Relaxed structures from a DFT study of TiCp(NH)Cl adsorbed on N/Ti-terminated TiN(100)

They can include metastable forms and reference structures, such as a clean host or a free molecule. Learned potentials proposed many of the starting structures, and made any amorphous part.

A slab (C5ClH6N49Ti49), relaxed in rev-vdW-DF2 with the first 48 atoms held:
110
Lattice="10.7848 0 0 -4.148 9.9552 0 0 0 25" pbc="T T F"
N 0.01 0 6
Ti 2.084 0.415 6
N 4.158 0.83 6
Ti 6.232 1.244 6
N 8.306 1.659 6
Ti -0.405 2.074 6
N 1.669 2.489 6
Ti 3.743 2.904 6
N 5.817 3.318 6
Ti 7.891 3.733 6
N -0.82 4.148 6
Ti 1.254 4.563 6
N 3.328 4.978 6
Ti 5.402 5.392 6
N 7.476 5.807 6
Ti -1.234 6.222 6
N 0.84 6.637 6
Ti 2.914 7.052 6
N 4.988 7.466 6
Ti 7.062 7.881 6
N -1.649 8.296 6
Ti 0.425 8.711 6
N 2.499 9.126 6
Ti 4.573 9.54 6
Ti 0.01 0 8.115
N 2.084 0.415 8.115
Ti 4.158 0.83 8.115
N 6.232 1.244 8.115
Ti 8.306 1.659 8.115
N -0.405 2.074 8.115
Ti 1.669 2.489 8.115
N 3.743 2.904 8.115
Ti 5.817 3.318 8.115
N 7.891 3.733 8.115
Ti -0.82 4.148 8.115
N 1.254 4.563 8.115
Ti 3.328 4.978 8.115
N 5.402 5.392 8.115
Ti 7.476 5.807 8.115
N -1.234 6.222 8.115
Ti 0.84 6.637 8.115
N 2.914 7.052 8.115
Ti 4.988 7.466 8.115
N 7.062 7.881 8.115
Ti -1.649 8.296 8.115
N 0.425 8.711 8.115
Ti 2.499 9.126 8.115
N 4.573 9.54 8.115
Ti 6.189 1.228 10.23
N 8.301 1.657 10.242
Ti -0.375 2.073 10.222
Ti 3.72 2.869 10.216
N 5.813 3.316 10.243
Ti 7.902 3.735 10.21
N -0.818 4.144 10.238
Ti 1.252 4.531 10.22
N 3.328 4.973 10.24
Ti 5.404 5.395 10.213
N 7.476 5.804 10.233
Ti -1.24 6.221 10.219
N 0.84 6.635 10.24
Ti 2.914 7.064 10.209
N 4.987 7.466 10.234
Ti 7.066 7.883 10.221
Ti 0.409 8.74 10.217
N 2.494 9.127 10.24
Ti 4.575 9.537 10.215
N 0.02 0.003 10.261
N 4.157 0.829 10.258
N 1.669 2.484 10.256
N -1.649 8.304 10.26
Ti 2.11 0.437 10.377
Ti 8.293 1.669 12.225
Ti 5.817 3.328 12.23
Ti -0.833 4.148 12.228
Ti 3.338 4.989 12.223
Ti 7.459 5.79 12.221
Ti 0.856 6.625 12.219
Ti 4.982 7.45 12.222
Ti 2.506 9.114 12.228
N 3.755 2.938 12.326
N 1.248 4.594 12.333
Ti -1.639 8.228 12.281
N 0.442 8.675 12.33
Ti 6.585 9.942 12.264
N 6.264 1.25 12.371
N -0.428 2.073 12.352
Ti 1.653 2.544 12.361
N 7.886 3.729 12.377
N 5.4 5.389 12.382
N -1.237 6.212 12.385
N 2.911 7.048 12.379
N 7.047 7.861 12.357
N 4.571 9.535 12.391
N 2.078 0.406 12.506
Ti 4.205 0.848 12.451
Ti 2.319 0.501 14.528
N 4.134 0.793 14.466
H -2.113 7.346 14.578
Cl 1.538 2.732 14.872
H 6.356 8.756 14.852
H 4.934 0.694 15.095
C -2.259 8.243 15.184
C -3.492 8.954 15.371
C -1.317 8.765 16.115
H -0.288 8.435 16.221
C -3.285 9.913 16.386
H 0.134 0.689 16.726
C -1.944 9.801 16.845
H 2.674 0.477 17.595

A slab (C5ClH6N49Ti49), relaxed in rev-vdW-DF2 with the first 48 atoms held:
110
Lattice="10.7848 0 0 -4.148 9.9552 0 0 0 25" pbc="T T F"
N 0.01 0 6
Ti 2.084 0.415 6
N 4.158 0.83 6
Ti 6.232 1.244 6
N 8.306 1.659 6
Ti -0.405 2.074 6
N 1.669 2.489 6
Ti 3.743 2.904 6
N 5.817 3.318 6
Ti 7.891 3.733 6
N -0.82 4.148 6
Ti 1.254 4.563 6
N 3.328 4.978 6
Ti 5.402 5.392 6
N 7.476 5.807 6
Ti -1.234 6.222 6
N 0.84 6.637 6
Ti 2.914 7.052 6
N 4.988 7.466 6
Ti 7.062 7.881 6
N -1.649 8.296 6
Ti 0.425 8.711 6
N 2.499 9.126 6
Ti 4.573 9.54 6
Ti 0.01 0 8.115
N 2.084 0.415 8.115
Ti 4.158 0.83 8.115
N 6.232 1.244 8.115
Ti 8.306 1.659 8.115
N -0.405 2.074 8.115
Ti 1.669 2.489 8.115
N 3.743 2.904 8.115
Ti 5.817 3.318 8.115
N 7.891 3.733 8.115
Ti -0.82 4.148 8.115
N 1.254 4.563 8.115
Ti 3.328 4.978 8.115
N 5.402 5.392 8.115
Ti 7.476 5.807 8.115
N -1.234 6.222 8.115
Ti 0.84 6.637 8.115
N 2.914 7.052 8.115
Ti 4.988 7.466 8.115
N 7.062 7.881 8.115
Ti -1.649 8.296 8.115
N 0.425 8.711 8.115
Ti 2.499 9.126 8.115
N 4.573 9.54 8.115
Ti 2.079 0.414 10.213
N 4.157 0.832 10.24
Ti 6.227 1.287 10.23
N 8.303 1.664 10.243
Ti -0.416 2.074 10.211
N 1.669 2.49 10.239
Ti 3.761 2.922 10.216
Ti 7.86 3.751 10.221
N -0.824 4.147 10.241
Ti 1.265 4.569 10.217
Ti -1.255 6.218 10.221
N 0.837 6.637 10.233
Ti 2.929 7.035 10.217
Ti 7.057 7.864 10.222
N -1.651 8.297 10.238
Ti 0.426 8.706 10.207
N 2.497 9.133 10.238
Ti 4.574 9.534 10.216
N -4.14 9.953 10.239
N 5.816 3.318 10.258
N 3.34 4.977 10.257
N 7.474 5.808 10.257
N 4.991 7.455 10.259
Ti 5.42 5.367 10.376
Ti 0.018 0.009 12.228
Ti 4.144 0.826 12.226
Ti 8.318 1.654 12.232
Ti 1.655 2.471 12.223
Ti -0.808 4.142 12.225
Ti 0.828 6.654 12.216
Ti -1.647 8.311 12.228
Ti 2.482 9.133 12.219
N 3.708 2.883 12.331
N 7.925 3.723 12.327
Ti 3.264 4.964 12.282
N -1.203 6.232 12.334
Ti 4.977 7.527 12.263
N 2.08 0.418 12.383
N 6.234 1.212 12.372
N -0.406 2.075 12.38
Ti 5.836 3.27 12.449
N 1.246 4.563 12.384
Ti 7.534 5.827 12.36
N 2.897 7.066 12.354
N 7.064 7.904 12.354
N 0.421 8.715 12.377
N 4.57 9.542 12.39
N 5.398 5.397 12.506
N 5.772 3.341 14.467
Ti 5.486 5.156 14.528
H 2.377 5.457 14.572
Cl 7.716 5.941 14.872
H 3.801 7.761 14.861
H 5.66 2.538 15.089
C 3.274 5.593 15.18
C 3.991 6.821 15.376
C 3.788 4.643 16.108
H 3.451 3.615 16.207
C 4.946 6.603 16.392
H 5.68 7.325 16.739
C 4.825 5.26 16.844
H 5.451 4.781 17.593
